Relaxed crystal structures

Sr3IrO6 (P21/c), relaxed in r2SCAN:
{"group": "P2_1/c", "cell": {"a": 5.817, "b": 6.055, "c": 10.133, "beta": 124.63}, "sites": [["Sr", "2a", 0, 0, 0], ["Sr", "4e", 0.263, 0.0536, 0.7477], ["Ir", "2d", 0.5, 0, 0.5], ["O", "4e", 0.1819, 0.0416, 0.2812], ["O", "4e", 0.2764, 0.6765, 0.0455], ["O", "4e", 0.3919, 0.2355, 0.0608]]}

Sr24GaIr7O48 (P-1), relaxed in r2SCAN:
{"group": "P-1", "cell": {"a": 11.549, "b": 11.577, "c": 11.62, "alpha": 60.69, "beta": 60.75, "gamma": 62.57}, "sites": [["Sr", "2i", 0.0772, 0.6387, 0.6708], ["Sr", "2i", 0.1155, 0.1303, 0.1025], ["Sr", "2i", 0.1214, 0.6633, 0.0958], ["Sr", "2i", 0.1344, 0.0801, 0.6808], ["Sr", "2i", 0.2007, 0.7597, 0.3033], ["Sr", "2i", 0.2435, 0.2967, 0.7015], ["Sr", "2i", 0.2587, 0.1986, 0.3033], ["Sr", "2i", 0.2969, 0.7473, 0.7013], ["Sr", "2i", 0.3384, 0.8924, 0.9075], ["Sr", "2i", 0.3602, 0.4231, 0.3285], ["Sr", "2i", 0.3658, 0.3661, 0.9053], ["Sr", "2i", 0.4211, 0.8622, 0.3307], ["Ga", "1a", 0, 0, 0], ["Ir", "1b", 0, 0, 0.5], ["Ir", "1c", 0, 0.5, 0], ["Ir", "1d", 0.5, 0, 0], ["Ir", "1e", 0.5, 0.5, 0], ["Ir", "1f", 0.5, 0, 0.5], ["Ir", "1g", 0, 0.5, 0.5], ["Ir", "1h", 0.5, 0.5, 0.5], ["O", "2i", 0.0221, 0.3289, 0.6492], ["O", "2i", 0.0235, 0.1548, 0.5036], ["O", "2i", 0.0777, 0.4087, 0.8684], ["O", "2i", 0.0838, 0.8702, 0.6414], ["O", "2i", 0.1038, 0.9043, 0.1276], ["O", "2i", 0.1157, 0.127, 0.8883], ["O", "2i", 0.1247, 0.3485, 0.1049], ["O", "2i", 0.1268, 0.4123, 0.3612], ["O", "2i", 0.1338, 0.598, 0.8917], ["O", "2i", 0.1515, 0.8653, 0.8787], ["O", "2i", 0.1563, 0.5239, 0.501], ["O", "2i", 0.1747, 0.9783, 0.3506], ["O", "2i", 0.3246, 0.5233, 0.6471], ["O", "2i", 0.3409, 0.9797, 0.5003], ["O", "2i", 0.3564, 0.6295, 0.1013], ["O", "2i", 0.3686, 0.8995, 0.1141], ["O", "2i", 0.3736, 0.1463, 0.895], ["O", "2i", 0.3787, 0.0831, 0.643], ["O", "2i", 0.3923, 0.3752, 0.1113], ["O", "2i", 0.4107, 0.578, 0.8667], ["O", "2i", 0.4191, 0.627, 0.3545], ["O", "2i", 0.4249, 0.0954, 0.1279], ["O", "2i", 0.4747, 0.1751, 0.3547], ["O", "2i", 0.4768, 0.3441, 0.4982]]}

Sr24HoIr7O48 (P-1), relaxed in r2SCAN:
{"group": "P-1", "cell": {"a": 11.602, "b": 11.605, "c": 11.655, "alpha": 60.79, "beta": 61.07, "gamma": 62.42}, "sites": [["Sr", "2i", 0.0757, 0.1387, 0.1733], ["Sr", "2i", 0.1288, 0.1299, 0.6061], ["Sr", "2i", 0.1378, 0.627, 0.6022], ["Sr", "2i", 0.1413, 0.5733, 0.171], ["Sr", "2i", 0.1985, 0.2539, 0.8062], ["Sr", "2i", 0.2406, 0.7994, 0.1953], ["Sr", "2i", 0.2581, 0.6977, 0.8044], ["Sr", "2i", 0.2977, 0.2425, 0.1967], ["Sr", "2i", 0.358, 0.8735, 0.4001], ["Sr", "2i", 0.3618, 0.9195, 0.8281], ["Sr", "2i", 0.3737, 0.3601, 0.3986], ["Sr", "2i", 0.4219, 0.3609, 0.8271], ["Ho", "1a", 0, 0, 0], ["Ir", "1b", 0, 0, 0.5], ["Ir", "1c", 0, 0.5, 0], ["Ir", "1d", 0.5, 0, 0], ["Ir", "1e", 0.5, 0.5, 0], ["Ir", "1f", 0.5, 0, 0.5], ["Ir", "1g", 0, 0.5, 0.5], ["Ir", "1h", 0.5, 0.5, 0.5], ["O", "2i", 0.0261, 0.6551, 0.9993], ["O", "2i", 0.0275, 0.805, 0.1726], ["O", "2i", 0.0802, 0.3737, 0.1473], ["O", "2i", 0.0847, 0.9056, 0.3689], ["O", "2i", 0.0906, 0.4176, 0.6326], ["O", "2i", 0.1027, 0.6273, 0.3959], ["O", "2i", 0.1263, 0.8511, 0.6037], ["O", "2i", 0.1323, 0.1012, 0.3924], ["O", "2i", 0.1447, 0.9177, 0.828], ["O", "2i", 0.1474, 0.3738, 0.3962], ["O", "2i", 0.1749, 0.4704, 0.8538], ["O", "2i", 0.176, 0.026, 0.0013], ["O", "2i", 0.3267, 0.0286, 0.1434], ["O", "2i", 0.3462, 0.4726, 0.999], ["O", "2i", 0.3537, 0.1233, 0.6052], ["O", "2i", 0.3688, 0.3973, 0.606], ["O", "2i", 0.3727, 0.5819, 0.1442], ["O", "2i", 0.3746, 0.6478, 0.3944], ["O", "2i", 0.4015, 0.8675, 0.6027], ["O", "2i", 0.4061, 0.0842, 0.3676], ["O", "2i", 0.4169, 0.5929, 0.6318], ["O", "2i", 0.4204, 0.1248, 0.8554], ["O", "2i", 0.474, 0.6736, 0.851], ["O", "2i", 0.4768, 0.8443, 1]]}

Sr24MgIr7O48 (P-1), relaxed in r2SCAN:
{"group": "P-1", "cell": {"a": 11.605, "b": 11.624, "c": 11.624, "alpha": 117.73, "beta": 91.74, "gamma": 119.82}, "sites": [["Sr", "2i", 0.088, 0.7335, 0.8653], ["Sr", "2i", 0.0944, 0.2054, 0.3437], ["Sr", "2i", 0.0958, 0.7398, 0.3798], ["Sr", "2i", 0.1044, 0.245, 0.8848], ["Sr", "2i", 0.2986, 0.0006, 0.247], ["Sr", "2i", 0.2995, 0.5543, 0.2985], ["Sr", "2i", 0.2998, 0.059, 0.7995], ["Sr", "2i", 0.3031, 0.5027, 0.7441], ["Sr", "2i", 0.3181, 0.2421, 0.1344], ["Sr", "2i", 0.3297, 0.7502, 0.6402], ["Sr", "2i", 0.3317, 0.1947, 0.5838], ["Sr", "2i", 0.3316, 0.6943, 0.0812], ["Mg", "1a", 0, 0, 0], ["Ir", "1b", 0, 0, 0.5], ["Ir", "1c", 0, 0.5, 0], ["Ir", "1d", 0.5, 0, 0], ["Ir", "1e", 0.5, 0.5, 0], ["Ir", "1f", 0.5, 0, 0.5], ["Ir", "1g", 0, 0.5, 0.5], ["Ir", "1h", 0.5, 0.5, 0.5], ["O", "2i", 0.1017, 0.7314, 0.6445], ["O", "2i", 0.1061, 0.4615, 0.8728], ["O", "2i", 0.1056, 0.9623, 0.3727], ["O", "2i", 0.1079, 0.985, 0.122], ["O", "2i", 0.1145, 0.4875, 0.6069], ["O", "2i", 0.1139, 0.5098, 0.1285], ["O", "2i", 0.1159, 0.0045, 0.6224], ["O", "2i", 0.1195, 0.0431, 0.8892], ["O", "2i", 0.1229, 0.265, 0.163], ["O", "2i", 0.1282, 0.2243, 0.5801], ["O", "2i", 0.1277, 0.7232, 0.0795], ["O", "2i", 0.132, 0.5571, 0.4097], ["O", "2i", 0.3419, 0.0149, 0.016], ["O", "2i", 0.3462, 0.3309, 0.8273], ["O", "2i", 0.3473, 0.8324, 0.3271], ["O", "2i", 0.3522, 0.5262, 0.5216], ["O", "2i", 0.3588, 0.9877, 0.587], ["O", "2i", 0.3605, 0.275, 0.3769], ["O", "2i", 0.361, 0.4936, 0.0875], ["O", "2i", 0.3649, 0.7741, 0.8726], ["O", "2i", 0.4938, 0.3397, 0.0214], ["O", "2i", 0.4973, 0.8416, 0.5216], ["O", "2i", 0.4977, 0.9764, 0.156], ["O", "2i", 0.499, 0.48, 0.6585]]}

Sr24CoIr7O48 (P-1), relaxed in r2SCAN:
{"group": "P-1", "cell": {"a": 11.485, "b": 11.5, "c": 11.604, "alpha": 60.9, "beta": 60.85, "gamma": 62.73}, "sites": [["Sr", "2i", 0.0784, 0.6373, 0.6711], ["Sr", "2i", 0.1109, 0.1358, 0.1028], ["Sr", "2i", 0.1268, 0.65, 0.1002], ["Sr", "2i", 0.1339, 0.0778, 0.6781], ["Sr", "2i", 0.1997, 0.7605, 0.3015], ["Sr", "2i", 0.2435, 0.2997, 0.6961], ["Sr", "2i", 0.2576, 0.1993, 0.3037], ["Sr", "2i", 0.2998, 0.7446, 0.698], ["Sr", "2i", 0.3445, 0.8872, 0.9079], ["Sr", "2i", 0.3605, 0.4235, 0.328], ["Sr", "2i", 0.3698, 0.3621, 0.9032], ["Sr", "2i", 0.4214, 0.8626, 0.3287], ["Co", "1a", 0, 0, 0], ["Ir", "1b", 0, 0, 0.5], ["Ir", "1c", 0, 0.5, 0], ["Ir", "1d", 0.5, 0, 0], ["Ir", "1e", 0.5, 0.5, 0], ["Ir", "1f", 0.5, 0, 0.5], ["Ir", "1g", 0, 0.5, 0.5], ["Ir", "1h", 0.5, 0.5, 0.5], ["O", "2i", 0.0233, 0.1565, 0.5024], ["O", "2i", 0.0272, 0.3257, 0.6495], ["O", "2i", 0.0817, 0.4023, 0.8702], ["O", "2i", 0.086, 0.8708, 0.6418], ["O", "2i", 0.102, 0.9084, 0.1233], ["O", "2i", 0.1048, 0.1163, 0.8945], ["O", "2i", 0.1259, 0.3532, 0.1048], ["O", "2i", 0.1266, 0.4167, 0.3559], ["O", "2i", 0.1302, 0.6047, 0.8907], ["O", "2i", 0.1355, 0.8722, 0.8919], ["O", "2i", 0.1573, 0.5257, 0.499], ["O", "2i", 0.1739, 0.9793, 0.3477], ["O", "2i", 0.3253, 0.5218, 0.6509], ["O", "2i", 0.3416, 0.9781, 0.4994], ["O", "2i", 0.3577, 0.6296, 0.1033], ["O", "2i", 0.368, 0.1408, 0.8975], ["O", "2i", 0.3742, 0.0819, 0.6461], ["O", "2i", 0.3755, 0.8895, 0.1149], ["O", "2i", 0.3919, 0.3745, 0.1113], ["O", "2i", 0.4058, 0.5817, 0.8699], ["O", "2i", 0.4163, 0.6274, 0.3561], ["O", "2i", 0.4207, 0.0967, 0.1286], ["O", "2i", 0.4758, 0.1759, 0.3531], ["O", "2i", 0.4767, 0.3427, 0.4984]]}

Sr24MgIr7O48 (P-1), relaxed in HSE06:
{"group": "P-1", "cell": {"a": 11.549, "b": 11.578, "c": 11.739, "alpha": 60.83, "beta": 61.72, "gamma": 60.51}, "sites": [["Sr", "2i", 0.0789, 0.1699, 0.6419], ["Sr", "2i", 0.1302, 0.6027, 0.6334], ["Sr", "2i", 0.1373, 0.1725, 0.0784], ["Sr", "2i", 0.1384, 0.5776, 0.1419], ["Sr", "2i", 0.1983, 0.8091, 0.7472], ["Sr", "2i", 0.2418, 0.1926, 0.2991], ["Sr", "2i", 0.2641, 0.7974, 0.2131], ["Sr", "2i", 0.2869, 0.1926, 0.7477], ["Sr", "2i", 0.3598, 0.3897, 0.3826], ["Sr", "2i", 0.3677, 0.8305, 0.4193], ["Sr", "2i", 0.3712, 0.4006, 0.8589], ["Sr", "2i", 0.4154, 0.8313, 0.8577], ["Mg", "1a", 0, 0, 0], ["Ir", "1b", 0, 0, 0.5], ["Ir", "1c", 0, 0.5, 0], ["Ir", "1d", 0.5, 0, 0], ["Ir", "1e", 0.5, 0.5, 0], ["Ir", "1f", 0.5, 0, 0.5], ["Ir", "1g", 0, 0.5, 0.5], ["Ir", "1h", 0.5, 0.5, 0.5], ["O", "2i", 0.0265, 0.1454, 0.3261], ["O", "2i", 0.036, 0.9906, 0.1606], ["O", "2i", 0.0449, 0.1858, 0.882], ["O", "2i", 0.0859, 0.3687, 0.4045], ["O", "2i", 0.0952, 0.6297, 0.9197], ["O", "2i", 0.1009, 0.3902, 0.1302], ["O", "2i", 0.1257, 0.6037, 0.3549], ["O", "2i", 0.1304, 0.8518, 0.4235], ["O", "2i", 0.1312, 0.3956, 0.5988], ["O", "2i", 0.1481, 0.3958, 0.8749], ["O", "2i", 0.1551, 0.0039, 0.5204], ["O", "2i", 0.176, 0.9746, 0.8411], ["O", "2i", 0.3249, 0.146, 0.5282], ["O", "2i", 0.3442, 0.9963, 0.9783], ["O", "2i", 0.3528, 0.6091, 0.6215], ["O", "2i", 0.3583, 0.608, 0.9119], ["O", "2i", 0.3714, 0.144, 0.0816], ["O", "2i", 0.3797, 0.3926, 0.1537], ["O", "2i", 0.3987, 0.6021, 0.3721], ["O", "2i", 0.4038, 0.3684, 0.589], ["O", "2i", 0.4189, 0.6364, 0.0879], ["O", "2i", 0.4238, 0.8496, 0.6177], ["O", "2i", 0.4738, 0.8529, 0.1731], ["O", "2i", 0.4779, 0.0036, 0.3429]]}

Sr24YIr7O48 (P-1), relaxed in r2SCAN:
{"group": "P-1", "cell": {"a": 11.61, "b": 11.613, "c": 11.658, "alpha": 61.11, "beta": 60.82, "gamma": 62.41}, "sites": [["Sr", "2i", 0.0805, 0.639, 0.172], ["Sr", "2i", 0.1253, 0.6434, 0.6], ["Sr", "2i", 0.1303, 0.1275, 0.6072], ["Sr", "2i", 0.1387, 0.0755, 0.173], ["Sr", "2i", 0.1999, 0.7592, 0.8055], ["Sr", "2i", 0.2421, 0.2983, 0.1962], ["Sr", "2i", 0.2536, 0.1981, 0.8067], ["Sr", "2i", 0.3022, 0.7421, 0.1955], ["Sr", "2i", 0.3589, 0.3744, 0.3988], ["Sr", "2i", 0.3606, 0.422, 0.8273], ["Sr", "2i", 0.3741, 0.8612, 0.3977], ["Sr", "2i", 0.4271, 0.8583, 0.8289], ["Y", "1a", 0, 0, 0], ["Ir", "1b", 0, 0, 0.5], ["Ir", "1c", 0, 0.5, 0], ["Ir", "1d", 0.5, 0, 0], ["Ir", "1e", 0.5, 0.5, 0], ["Ir", "1f", 0.5, 0, 0.5], ["Ir", "1g", 0, 0.5, 0.5], ["Ir", "1h", 0.5, 0.5, 0.5], ["O", "2i", 0.0264, 0.1771, 0.0008], ["O", "2i", 0.0286, 0.3269, 0.1439], ["O", "2i", 0.0824, 0.8546, 0.174], ["O", "2i", 0.0841, 0.4069, 0.3669], ["O", "2i", 0.0937, 0.9154, 0.6316], ["O", "2i", 0.1003, 0.1326, 0.3933], ["O", "2i", 0.1228, 0.3527, 0.6053], ["O", "2i", 0.1251, 0.42, 0.8559], ["O", "2i", 0.1333, 0.5968, 0.3986], ["O", "2i", 0.1497, 0.8743, 0.3965], ["O", "2i", 0.1555, 0.5232, 0.0003], ["O", "2i", 0.1964, 0.9711, 0.8266], ["O", "2i", 0.3266, 0.5259, 0.1491], ["O", "2i", 0.3454, 0.9737, 0.0004], ["O", "2i", 0.3516, 0.6249, 0.6057], ["O", "2i", 0.3734, 0.0805, 0.1469], ["O", "2i", 0.3729, 0.8977, 0.6033], ["O", "2i", 0.374, 0.1477, 0.3964], ["O", "2i", 0.3982, 0.3685, 0.6053], ["O", "2i", 0.4076, 0.5829, 0.3679], ["O", "2i", 0.4176, 0.09, 0.6331], ["O", "2i", 0.4179, 0.6272, 0.8561], ["O", "2i", 0.4704, 0.1747, 0.8536], ["O", "2i", 0.4725, 0.3464, 0.9989]]}

Sr24ZnIr7O48 (P-1), relaxed in r2SCAN:
{"group": "P-1", "cell": {"a": 11.541, "b": 11.545, "c": 11.61, "alpha": 60.92, "beta": 60.88, "gamma": 62.59}, "sites": [["Sr", "2i", 0.0762, 0.6387, 0.671], ["Sr", "2i", 0.1162, 0.1306, 0.1018], ["Sr", "2i", 0.1199, 0.6602, 0.1013], ["Sr", "2i", 0.1345, 0.079, 0.6805], ["Sr", "2i", 0.2013, 0.76, 0.3041], ["Sr", "2i", 0.2444, 0.2987, 0.6979], ["Sr", "2i", 0.2581, 0.1994, 0.3036], ["Sr", "2i", 0.2987, 0.7438, 0.6986], ["Sr", "2i", 0.3406, 0.8906, 0.9078], ["Sr", "2i", 0.36, 0.4241, 0.327], ["Sr", "2i", 0.3654, 0.3661, 0.9056], ["Sr", "2i", 0.4216, 0.8627, 0.3296], ["Zn", "1a", 0, 0, 0], ["Ir", "1b", 0, 0, 0.5], ["Ir", "1c", 0, 0.5, 0], ["Ir", "1d", 0.5, 0, 0], ["Ir", "1e", 0.5, 0.5, 0], ["Ir", "1f", 0.5, 0, 0.5], ["Ir", "1g", 0, 0.5, 0.5], ["Ir", "1h", 0.5, 0.5, 0.5], ["O", "2i", 0.0239, 0.1553, 0.5035], ["O", "2i", 0.029, 0.3271, 0.646], ["O", "2i", 0.0797, 0.4074, 0.8684], ["O", "2i", 0.0835, 0.8704, 0.6424], ["O", "2i", 0.1044, 0.9018, 0.128], ["O", "2i", 0.1197, 0.1248, 0.8868], ["O", "2i", 0.125, 0.349, 0.1049], ["O", "2i", 0.1257, 0.4168, 0.3563], ["O", "2i", 0.1327, 0.5992, 0.8925], ["O", "2i", 0.1501, 0.8619, 0.8802], ["O", "2i", 0.1567, 0.5264, 0.4984], ["O", "2i", 0.1751, 0.9769, 0.3509], ["O", "2i", 0.324, 0.5249, 0.6471], ["O", "2i", 0.341, 0.9787, 0.5009], ["O", "2i", 0.3562, 0.6299, 0.1016], ["O", "2i", 0.3689, 0.8988, 0.1133], ["O", "2i", 0.3732, 0.1456, 0.8953], ["O", "2i", 0.379, 0.082, 0.6443], ["O", "2i", 0.3926, 0.3746, 0.1108], ["O", "2i", 0.4097, 0.5793, 0.8668], ["O", "2i", 0.4198, 0.6273, 0.3538], ["O", "2i", 0.4236, 0.0959, 0.1282], ["O", "2i", 0.4731, 0.1755, 0.3563], ["O", "2i", 0.4766, 0.3439, 0.4979]]}

Sr24AlIr7O48 (P1), relaxed in r2SCAN:
{"group": "P1", "cell": {"a": 11.666, "b": 11.62, "c": 11.69, "alpha": 59.34, "beta": 118.24, "gamma": 120.37}, "sites": [["Sr", "1a", 0, 0, 0], ["Sr", "1a", -0.0572, 0.4952, 0.4454], ["Sr", "1a", 0.5694, 0.4068, 0.3588], ["Sr", "1a", 0.282, 0.6445, 0.6073], ["Sr", "1a", 0.8407, 0.1434, 0.6642], ["Sr", "1a", 0.0438, 0.8762, 0.3754], ["Sr", "1a", 0.4068, 0.515, 0.4878], ["Sr", "1a", 0.4629, 0.0139, 0.0457], ["Sr", "1a", 0.1245, 0.8668, 0.8859], ["Sr", "1a", 0.8397, 0.1113, 0.1337], ["Sr", "1a", 0.3551, 0.6264, 0.1202], ["Sr", "1a", 0.5646, 0.3666, 0.8273], ["Sr", "1a", 0.5034, -0.0029, 0.5028], ["Sr", "1a", 0.4501, 0.4997, -0.0497], ["Sr", "1a", 0.0667, 0.3937, 0.8762], ["Sr", "1a", 0.7822, 0.6473, 0.1115], ["Sr", "1a", 0.3402, 0.1421, 0.1671], ["Sr", "1a", 0.5875, 0.8882, 0.9002], ["Sr", "1a", -0.0979, 0.5145, -0.0115], ["Sr", "1a", -0.0465, 0.0062, 0.5445], ["Sr", "1a", 0.6223, 0.8592, 0.382], ["Sr", "1a", 0.3375, 0.1194, 0.613], ["Sr", "1a", 0.8074, 0.614, 0.5853], ["Sr", "1a", 0.0647, 0.3671, 0.3277], ["Al", "1a", 0.6971, 0.7442, 0.2505], ["Ir", "1a", 0.2019, 0.7583, 0.2439], ["Ir", "1a", 0.2032, 0.2554, 0.7468], ["Ir", "1a", 0.703, 0.2541, 0.7467], ["Ir", "1a", 0.2038, 0.7554, 0.7478], ["Ir", "1a", 0.7025, 0.7544, 0.7473], ["Ir", "1a", 0.7024, 0.2541, 0.2462], ["Ir", "1a", 0.2016, 0.2536, 0.2471], ["O", "1a", 0.8574, 0.4362, 0.2233], ["O", "1a", 0.08, 0.6341, 0.8577], ["O", "1a", 0.18, 0.5772, 0.401], ["O", "1a", 0.8059, 0.3735, 0.6164], ["O", "1a", 0.2915, 0.856, 0.3721], ["O", "1a", 0.6073, 0.1079, 0.6695], ["O", "1a", 0.7966, 0.6236, 0.3458], ["O", "1a", 0.0755, 0.3554, 0.6617], ["O", "1a", 0.0299, 0.7623, 0.2221], ["O", "1a", 0.8492, 0.1678, 0.8733], ["O", "1a", 0.0739, 0.6661, 0.6057], ["O", "1a", 0.7211, 0.2523, 0.4195], ["O", "1a", 0.3285, 0.877, 0.6385], ["O", "1a", 0.5475, 0.0723, 0.2682], ["O", "1a", 0.5994, 0.1347, 0.876], ["O", "1a", 0.2255, 0.9391, 0.0873], ["O", "1a", 0.7989, 0.4005, 0.8239], ["O", "1a", 0.1108, 0.6576, 0.1183], ["O", "1a", 0.3312, 0.155, 0.8325], ["O", "1a", 0.6217, 0.8902, 0.1424], ["O", "1a", 0.5584, 0.3428, 0.6194], ["O", "1a", 0.3731, 0.7598, 0.2592], ["O", "1a", 0.6842, 0.2557, 0.0726], ["O", "1a", 0.3341, 0.8433, 0.8919], ["O", "1a", 0.3592, 0.4358, 0.7253], ["O", "1a", 0.5752, 0.6296, 0.3569], ["O", "1a", 0.6822, 0.5744, 0.9053], ["O", "1a", 0.3013, 0.3762, 0.1137], ["O", "1a", 0.7875, 0.857, 0.8718], ["O", "1a", 0.1054, 0.1078, 0.1685], ["O", "1a", 0.2835, 0.6111, 0.8391], ["O", "1a", 0.5714, 0.3495, 0.1597], ["O", "1a", 0.529, 0.752, 0.7268], ["O", "1a", 0.3518, 0.1729, 0.3717], ["O", "1a", 0.5703, 0.6486, 0.1042], ["O", "1a", 0.2208, 0.2498, 0.9209], ["O", "1a", 0.8133, 0.8817, 0.1325], ["O", "1a", 0.0464, 0.0746, 0.7685], ["O", "1a", 0.1008, 0.1305, 0.3797], ["O", "1a", 0.7216, 0.9336, 0.588], ["O", "1a", 0.2954, 0.3978, 0.3265], ["O", "1a", 0.6167, 0.6517, 0.6236], ["O", "1a", 0.8339, 0.1585, 0.3331], ["O", "1a", 0.1252, 0.9002, 0.6566], ["O", "1a", 0.0535, 0.338, 0.1214], ["O", "1a", 0.8774, 0.7592, 0.7698], ["O", "1a", 0.1846, 0.2599, 0.5732], ["O", "1a", 0.8334, 0.8534, 0.3977]]}

Sr24MnIr7O48 (P-1), relaxed in r2SCAN:
{"group": "P-1", "cell": {"a": 11.501, "b": 11.532, "c": 11.599, "alpha": 60.8, "beta": 60.92, "gamma": 62.61}, "sites": [["Sr", "2i", 0.0788, 0.6375, 0.6713], ["Sr", "2i", 0.1121, 0.1349, 0.1017], ["Sr", "2i", 0.1223, 0.6557, 0.0996], ["Sr", "2i", 0.1351, 0.079, 0.6783], ["Sr", "2i", 0.1997, 0.7606, 0.302], ["Sr", "2i", 0.2433, 0.2972, 0.6989], ["Sr", "2i", 0.2577, 0.2, 0.3028], ["Sr", "2i", 0.2983, 0.746, 0.6996], ["Sr", "2i", 0.3422, 0.89, 0.9076], ["Sr", "2i", 0.3599, 0.4241, 0.3284], ["Sr", "2i", 0.3664, 0.3651, 0.9033], ["Sr", "2i", 0.4208, 0.8627, 0.3294], ["Mn", "1a", 0, 0, 0], ["Ir", "1b", 0, 0, 0.5], ["Ir", "1c", 0, 0.5, 0], ["Ir", "1d", 0.5, 0, 0], ["Ir", "1e", 0.5, 0.5, 0], ["Ir", "1f", 0.5, 0, 0.5], ["Ir", "1g", 0, 0.5, 0.5], ["Ir", "1h", 0.5, 0.5, 0.5], ["O", "2i", 0.0232, 0.1561, 0.5026], ["O", "2i", 0.0271, 0.3257, 0.6477], ["O", "2i", 0.0821, 0.4051, 0.8687], ["O", "2i", 0.0852, 0.8712, 0.6421], ["O", "2i", 0.1001, 0.9078, 0.1243], ["O", "2i", 0.1093, 0.1216, 0.8912], ["O", "2i", 0.1256, 0.3513, 0.1054], ["O", "2i", 0.1262, 0.4169, 0.3565], ["O", "2i", 0.1309, 0.6037, 0.8923], ["O", "2i", 0.1372, 0.8734, 0.8903], ["O", "2i", 0.1569, 0.525, 0.5], ["O", "2i", 0.1739, 0.9787, 0.3492], ["O", "2i", 0.3256, 0.5234, 0.6498], ["O", "2i", 0.3412, 0.9787, 0.4998], ["O", "2i", 0.3563, 0.6301, 0.1022], ["O", "2i", 0.3708, 0.1436, 0.8959], ["O", "2i", 0.3713, 0.8949, 0.1139], ["O", "2i", 0.3765, 0.0812, 0.6455], ["O", "2i", 0.3927, 0.3749, 0.1107], ["O", "2i", 0.4082, 0.5807, 0.8683], ["O", "2i", 0.4168, 0.6275, 0.3554], ["O", "2i", 0.4225, 0.0965, 0.1284], ["O", "2i", 0.4743, 0.1764, 0.3544], ["O", "2i", 0.4763, 0.3432, 0.4989]]}

Sr24FeIr7O48 (P-1), relaxed in r2SCAN:
{"group": "P-1", "cell": {"a": 11.495, "b": 11.529, "c": 11.598, "alpha": 60.87, "beta": 60.94, "gamma": 62.52}, "sites": [["Sr", "2i", 0.0782, 0.6379, 0.6713], ["Sr", "2i", 0.1172, 0.133, 0.1009], ["Sr", "2i", 0.1232, 0.6526, 0.1003], ["Sr", "2i", 0.1358, 0.0795, 0.6772], ["Sr", "2i", 0.1999, 0.76, 0.3015], ["Sr", "2i", 0.2435, 0.2985, 0.6974], ["Sr", "2i", 0.258, 0.1995, 0.3031], ["Sr", "2i", 0.2995, 0.7451, 0.6971], ["Sr", "2i", 0.3463, 0.8868, 0.9049], ["Sr", "2i", 0.3603, 0.4228, 0.3279], ["Sr", "2i", 0.3642, 0.3684, 0.9025], ["Sr", "2i", 0.4213, 0.8621, 0.3289], ["Fe", "1a", 0, 0, 0], ["Ir", "1b", 0, 0, 0.5], ["Ir", "1c", 0, 0.5, 0], ["Ir", "1d", 0.5, 0, 0], ["Ir", "1e", 0.5, 0.5, 0], ["Ir", "1f", 0.5, 0, 0.5], ["Ir", "1g", 0, 0.5, 0.5], ["Ir", "1h", 0.5, 0.5, 0.5], ["O", "2i", 0.0229, 0.1561, 0.5031], ["O", "2i", 0.0264, 0.3262, 0.6496], ["O", "2i", 0.0821, 0.4044, 0.8689], ["O", "2i", 0.0845, 0.871, 0.6433], ["O", "2i", 0.0984, 0.9075, 0.1227], ["O", "2i", 0.1099, 0.1178, 0.8934], ["O", "2i", 0.1251, 0.3507, 0.1058], ["O", "2i", 0.1268, 0.4156, 0.357], ["O", "2i", 0.1321, 0.6024, 0.8927], ["O", "2i", 0.1333, 0.8752, 0.893], ["O", "2i", 0.157, 0.5254, 0.4994], ["O", "2i", 0.1744, 0.9777, 0.3494], ["O", "2i", 0.3253, 0.5236, 0.65], ["O", "2i", 0.3415, 0.9782, 0.4995], ["O", "2i", 0.3564, 0.6301, 0.1026], ["O", "2i", 0.3678, 0.8985, 0.112], ["O", "2i", 0.3719, 0.146, 0.895], ["O", "2i", 0.3746, 0.0829, 0.6451], ["O", "2i", 0.3908, 0.376, 0.1098], ["O", "2i", 0.4075, 0.5829, 0.8676], ["O", "2i", 0.4162, 0.628, 0.3555], ["O", "2i", 0.4228, 0.0959, 0.1287], ["O", "2i", 0.4761, 0.1753, 0.3516], ["O", "2i", 0.4764, 0.3433, 0.4986]]}
